Relaxed structures: P21/c Pb2O3(100) on Fm-3m Na2S(110)

2 cells of Pb2O3(100) on 3 of Na2S(110), with [001] along [1-1-2]; the film is strained by +1.4% and −0.9% in the plane and −0.1% along its normal. The learned potential PET-MAD placed the film on the substrate, for up to three pairs of terminations. DFT then relaxed up to 6 Å on each side of the interface, with the rest of the substrate held and the rest of the film rigid, and the same atoms of each slab alone.

The interface (48 Na, 96 O, 64 Pb and 24 S atoms), relaxed in r2SCAN+rVV10:
232
Lattice="4.5791 6.4759 0 -9.1583 6.4759 0 0 0 57.6" pbc="T T F"
Na 0.003 1.747 6.544
Na -4.576 8.223 6.544
Na 0.003 8.223 6.544
S -2.285 3.237 6.572
Na -4.575 4.723 6.55
Na 0.004 4.723 6.55
S -6.864 9.713 6.572
S -2.285 9.713 6.572
Na -4.575 11.199 6.55
S 0 0.001 8.725
S -4.579 6.477 8.725
S 0 6.477 8.725
Na -2.289 1.627 8.804
Na -2.29 4.849 8.802
Na 2.289 4.849 8.802
Na -6.868 8.103 8.804
Na -2.289 8.103 8.804
Na -2.29 11.325 8.802
Na 0 1.619 11.073
S -2.29 3.238 11.073
S 2.29 3.238 11.073
Na -4.579 4.857 11.073
Na 0 4.857 11.073
Na -4.579 8.095 11.073
Na 0 8.095 11.073
S -2.29 9.714 11.073
Na -4.579 11.333 11.073
S 0 0 13.362
Na -2.29 1.619 13.362
Na -6.869 4.857 13.362
Na -2.29 4.857 13.362
Na 2.29 4.857 13.362
S -4.579 6.476 13.362
S 0 6.476 13.362
Na -6.869 8.095 13.362
Na -2.29 8.095 13.362
Na 0 1.619 15.652
S -2.29 3.238 15.652
S 2.29 3.238 15.652
Na -4.579 4.857 15.652
Na 0 4.857 15.652
Na -4.579 8.095 15.652
Na 0 8.095 15.652
S -2.29 9.714 15.652
Na -4.579 11.333 15.652
S 0 0 17.942
Na -2.29 1.619 17.942
Na -6.869 4.857 17.942
Na -2.29 4.857 17.942
Na 2.29 4.857 17.942
S -4.579 6.476 17.942
S 0 6.476 17.942
Na -6.869 8.095 17.942
Na -2.29 8.095 17.942
Na -4.458 8.109 20.146
Na -0.172 1.634 20.241
S -2.291 3.268 20.167
Na -4.721 4.825 20.2
Na 0.082 4.84 20.169
S -2.277 9.675 20.232
S 2.264 3.22 20.319
Na 0.039 8.141 20.347
Na -4.534 11.228 20.29
Na -6.829 7.438 21.832
Na -2.295 5.189 21.911
S -4.472 6.497 22.345
S -4.577 12.866 22.431
S -0.187 6.617 22.644
Na -2.564 8.379 22.782
Na 2.074 5.079 22.876
Na -1.422 1.619 23.829
Na -5.57 4.718 24.072
Pb 0.223 8.191 24.885
O -1.837 9.076 24.935
Pb -4.232 11.903 24.909
O 2.744 5.957 25.006
Pb -6.498 8.492 25.006
O -0.862 3.38 25.079
Pb -2.008 5.286 25.054
O -5.694 6.539 25.311
O -0.195 6.321 26.205
O -8.39 7.393 26.198
O -4.801 9.398 26.249
O -3.907 4.176 26.265
Pb 1.913 5.875 26.908
Pb -2.696 9.143 26.87
Pb -0.376 2.668 26.956
O 1.66 3.635 27.006
O -2.927 6.907 27.034
Pb -4.947 5.905 27.107
O 2.225 8.081 27.182
O -2.328 11.262 27.357
O -1.481 4.257 28.037
O 3.762 5.363 28.008
O -0.838 8.613 27.993
Pb -3.47 3.202 28.175
Pb -8.052 6.441 28.203
Pb -1.135 6.444 28.228
O -6.079 7.452 28.22
Pb -5.7 9.64 28.228
O 0.899 5.946 28.835
O 0.058 1.76 28.88
O -3.681 9.162 28.858
O -4.445 4.995 28.996
O -3.131 2.543 30.168
O -7.71 5.781 30.168
O -1.91 6.566 30.17
O -6.489 9.804 30.17
Pb 0.514 4.082 30.311
Pb 2.891 7.247 30.3
Pb -4.065 7.32 30.311
Pb -1.688 10.484 30.3
Pb -2.658 4.269 31.817
Pb -7.238 7.507 31.817
Pb -0.461 7.573 31.82
Pb -5.04 10.811 31.82
O -0.235 1.776 31.96
O -4.814 5.014 31.96
O 0.981 5.803 31.96
O -3.598 9.041 31.96
O -2.99 2.304 33.199
O -7.569 5.542 33.199
O -2.212 6.579 33.198
O -6.791 9.817 33.198
Pb -0.979 1.913 33.936
Pb 1.343 5.124 33.932
Pb -5.558 5.151 33.936
Pb -3.237 8.362 33.932
O -0.653 4.111 34.082
O 3.308 6.168 34.075
O -5.233 7.349 34.082
O -1.271 9.405 34.075
O 0.852 1.389 35.008
O -3.727 4.627 35.008
O 0.239 6.685 34.999
O -4.34 9.923 34.999
Pb -1.761 5.671 35.146
Pb -6.34 8.909 35.146
Pb 0.565 8.881 35.143
Pb -4.014 12.119 35.143
O -2.002 2.017 35.882
O 1.795 4.216 35.881
O -6.581 5.255 35.882
O -2.784 7.454 35.881
O -1.399 4.992 37.118
O -5.978 8.23 37.118
O -0.178 9.016 37.12
O -4.757 12.254 37.12
Pb 0.044 3.22 37.251
Pb -4.535 6.458 37.251
Pb 2.246 6.532 37.261
Pb -2.333 9.77 37.261
Pb -3.308 3.547 38.77
Pb -0.926 6.718 38.767
Pb -7.887 6.785 38.77
Pb -5.505 9.956 38.767
O -1.866 1.777 38.91
O 1.497 4.226 38.91
O -6.445 5.015 38.91
O -3.082 7.464 38.91
O -1.258 4.754 40.149
O -5.837 7.992 40.149
O -0.479 9.029 40.148
O -5.058 12.267 40.148
Pb -1.504 1.097 40.882
Pb -6.083 4.335 40.882
Pb 0.753 4.363 40.886
Pb -3.826 7.601 40.886
O 0.461 2.142 41.025
O -4.118 5.379 41.025
O 1.079 6.561 41.032
O -3.5 9.799 41.032
O -2.608 2.659 41.95
O -7.187 5.896 41.95
O 2.584 3.839 41.958
O -1.995 7.077 41.958
Pb -2.281 4.855 42.093
Pb -6.861 8.093 42.093
Pb -0.029 8.121 42.096
Pb -4.608 11.359 42.096
O -0.27 4.466 42.832
O 3.527 6.666 42.831
O -4.849 7.704 42.832
O -1.052 9.904 42.831
O -3.025 4.989 44.07
O 0.333 7.442 44.068
O -7.604 8.227 44.07
O -4.246 10.68 44.068
Pb -0.601 2.506 44.211
Pb -5.18 5.744 44.211
Pb 1.776 5.67 44.201
Pb -2.803 8.908 44.201
Pb -3.773 2.692 45.718
Pb -8.352 5.93 45.718
Pb -1.576 5.997 45.72
Pb -6.155 9.235 45.72
O -0.133 4.227 45.86
O 3.23 6.676 45.86
O -4.713 7.465 45.86
O -1.35 9.913 45.86
O -3.244 4.989 47.186
O 0.414 7.271 47.191
O -7.824 8.227 47.186
O -4.165 10.509 47.191
Pb 0.201 3.499 47.814
Pb -4.378 6.737 47.814
Pb 2.439 6.774 47.813
Pb -2.14 10.011 47.813
O -1.796 2.511 47.895
O 2.171 4.562 47.91
O -6.375 5.749 47.895
O -2.408 7.8 47.91
O -0.765 5.085 48.984
O 4.254 6.393 48.988
O -5.345 8.323 48.984
O -0.325 9.63 48.988
Pb -2.825 4.099 49.134
Pb -7.404 7.337 49.134
Pb -0.565 7.361 49.14
Pb -5.145 10.599 49.14
O 0.553 2.612 49.829
O -4.026 5.85 49.829
O 1.489 6.815 49.829
O -3.09 10.053 49.829
O -2.388 3.227 50.919
O -6.967 6.465 50.919
O -1.53 7.479 50.926
O -6.109 10.716 50.926
Pb -1.298 1.349 51.028
Pb -5.877 4.587 51.028
Pb 0.914 4.64 51.03
Pb -3.665 7.878 51.03

The strained slab of P21/c Pb2O3(100) alone (96 O and 64 Pb atoms), relaxed in r2SCAN+rVV10:
160
Lattice="4.5791 6.4759 0 -9.1583 6.4759 0 0 0 40.32" pbc="T T F"
Pb -1.99 5.436 7.179
Pb 0.432 8.582 7.181
Pb -6.569 8.675 7.18
Pb -4.147 11.82 7.181
O -0.883 3.562 7.277
O 2.875 5.76 7.27
O -5.462 6.801 7.277
O -1.704 8.998 7.27
O -3.818 4.152 8.36
O -0.168 6.427 8.357
O -8.398 7.391 8.36
O -4.747 9.665 8.357
Pb -0.441 2.674 9.046
Pb -5.02 5.912 9.045
Pb 1.89 5.881 9.039
Pb -2.689 9.119 9.039
O 1.651 3.609 9.176
O -2.928 6.847 9.176
O 2.079 8.164 9.181
O -2.5 11.402 9.182
O -1.478 4.264 10.274
O 3.735 5.435 10.262
O -6.056 7.502 10.274
O -0.844 8.673 10.263
Pb -3.467 3.276 10.368
Pb -8.046 6.514 10.368
Pb -1.112 6.469 10.367
Pb -5.691 9.707 10.367
O -0.036 1.784 10.989
O -4.615 5.022 10.989
O 0.914 5.959 10.985
O -3.665 9.197 10.986
O -3.131 2.541 12.312
O -7.711 5.779 12.312
O -1.91 6.564 12.314
O -6.49 9.802 12.314
Pb 2.891 7.245 12.445
Pb -1.688 10.482 12.445
Pb 0.514 4.08 12.456
Pb -4.065 7.318 12.456
Pb -2.659 4.267 13.962
Pb -7.238 7.505 13.962
Pb -0.461 7.571 13.965
Pb -5.04 10.809 13.965
O -0.235 1.774 14.105
O -4.814 5.012 14.105
O 0.981 5.801 14.105
O -3.598 9.039 14.105
O -2.99 2.302 15.344
O -7.569 5.54 15.344
O -2.212 6.577 15.342
O -6.791 9.815 15.342
Pb -0.979 1.911 16.08
Pb -5.558 5.149 16.08
Pb 1.342 5.122 16.077
Pb -3.237 8.36 16.077
O -0.654 4.109 16.227
O 3.308 6.166 16.22
O -5.233 7.347 16.227
O -1.271 9.403 16.22
O 0.239 6.683 17.144
O -4.34 9.921 17.144
O 0.852 1.387 17.153
O -3.728 4.625 17.153
Pb -1.761 5.67 17.291
Pb -6.34 8.907 17.291
Pb 0.565 8.879 17.288
Pb -4.014 12.117 17.288
O -2.002 2.015 18.027
O 1.795 4.214 18.026
O -6.582 5.253 18.027
O -2.784 7.452 18.026
O -1.399 4.99 19.262
O -5.978 8.228 19.262
O -0.178 9.014 19.265
O -4.757 12.252 19.265
Pb 0.044 3.218 19.395
Pb -4.535 6.456 19.395
Pb 2.246 6.53 19.406
Pb -2.333 9.768 19.406
Pb -3.308 3.545 20.915
Pb -0.926 6.716 20.912
Pb -7.887 6.783 20.915
Pb -5.505 9.954 20.912
O -1.866 1.775 21.055
O 1.497 4.224 21.055
O -6.445 5.013 21.055
O -3.082 7.462 21.055
O -1.258 4.752 22.294
O -5.837 7.99 22.294
O -0.479 9.027 22.293
O -5.059 12.264 22.293
Pb -1.505 1.095 23.027
Pb -6.084 4.333 23.027
Pb 0.753 4.361 23.03
Pb -3.826 7.599 23.03
O 0.461 2.139 23.17
O -4.118 5.377 23.17
O 1.079 6.559 23.177
O -3.5 9.797 23.177
O -2.608 2.656 24.094
O 2.584 3.837 24.103
O -7.187 5.894 24.094
O -1.995 7.074 24.103
Pb -2.281 4.853 24.238
Pb -6.861 8.091 24.238
Pb -0.029 8.119 24.241
Pb -4.608 11.357 24.241
O -0.27 4.465 24.977
O 3.527 6.664 24.976
O -4.849 7.702 24.977
O -1.052 9.902 24.976
O -3.025 4.987 26.215
O 0.333 7.44 26.213
O -7.604 8.226 26.215
O -4.246 10.678 26.213
Pb 1.776 5.668 26.345
Pb -2.803 8.906 26.345
Pb -0.601 2.504 26.356
Pb -5.18 5.742 26.356
Pb -3.773 2.69 27.862
Pb -8.352 5.928 27.862
Pb -1.576 5.995 27.865
Pb -6.155 9.232 27.865
O -0.134 4.225 28.005
O 3.229 6.673 28.005
O -4.713 7.463 28.005
O -1.35 9.911 28.005
O -3.245 4.987 29.33
O 0.414 7.269 29.336
O -7.824 8.225 29.33
O -4.165 10.507 29.336
O -1.796 2.509 30.04
Pb 0.201 3.498 29.959
O -6.375 5.747 30.04
Pb -4.378 6.735 29.959
Pb 2.439 6.772 29.958
Pb -2.14 10.009 29.958
O 2.171 4.56 30.054
O -2.408 7.798 30.054
O -0.766 5.083 31.129
O 4.254 6.391 31.132
O -5.345 8.321 31.129
O -0.325 9.628 31.132
Pb -2.825 4.097 31.279
Pb -7.404 7.335 31.279
Pb -0.566 7.359 31.285
Pb -5.145 10.597 31.285
O 0.553 2.61 31.974
O -4.026 5.848 31.974
O 1.489 6.813 31.973
O -3.09 10.051 31.973
O -2.388 3.225 33.064
O -6.967 6.463 33.064
O -1.53 7.476 33.07
O -6.109 10.714 33.07
Pb -1.298 1.347 33.173
Pb -5.877 4.585 33.173
Pb 0.914 4.638 33.175
Pb -3.665 7.876 33.175
